Relaxed point defects in ZnMoO4 (P2/c)

Each is one defect in a periodic cell, named by the atoms that it adds and removes. Nearby atoms may have rearranged, and its site needn't be the most stable one. Unless it was free, the lattice is the bulk crystal's, which may come from another functional.

One interstitial Ag atom (AgMo8O32Zn8, net moment 0.9 μB), relaxed in r2SCAN with the lattice free:
49
Lattice="4.7174 5.8119 4.9005 4.7417 -5.8182 4.9058 18.9911 -0.0124 9.7704" pbc="T T T"
Zn 4.788 -1.004 3.639
O 5.988 -3.473 5.176
O 6.068 2.411 5.156
O 5.927 -0.655 5.339
O 5.937 5.2 5.332
Zn 9.605 1.126 6.027
Mo 7.139 4.115 6.043
Mo 7.138 -1.705 6.144
O 8.363 5.16 6.841
O 8.345 -0.622 6.858
O 8.224 -3.405 7.038
O 8.307 2.337 7.017
O 10.882 -2.232 7.625
O 10.855 3.527 7.623
O 10.671 -5.053 7.802
O 10.595 0.712 7.783
Mo 11.817 -3.898 8.55
Zn 9.518 -1.071 8.544
Zn 14.27 -1.039 8.526
Zn 14.275 2.536 8.528
Mo 11.646 1.884 8.582
O 13.056 0.897 9.263
O 13.031 -4.861 9.398
O 12.889 -2.177 9.458
O 12.807 3.542 9.543
O 15.674 -3.485 10.036
O 15.609 2.349 10.002
O 15.357 -0.715 10.215
O 15.533 5.197 10.394
Mo 16.596 -1.788 10.942
Zn 14.253 1.081 11.03
Zn 18.951 1.13 11.041
Mo 16.676 4.024 11.015
O 17.74 -0.615 11.566
O 17.924 5.105 11.733
O 17.614 2.333 11.929
O 17.682 -3.467 11.959
O 20.477 -2.27 12.421
O 20.384 3.634 12.5
O 20.257 0.946 12.571
O 20.252 -4.909 12.691
Mo 21.654 -3.934 13.382
Ag 19 -0.734 13.435
Mo 21.475 1.91 13.415
O 22.688 -5.098 14.192
O 22.62 0.754 14.157
O 22.431 -2.293 14.328
O 22.399 3.58 14.335
Zn 23.743 1.07 15.834
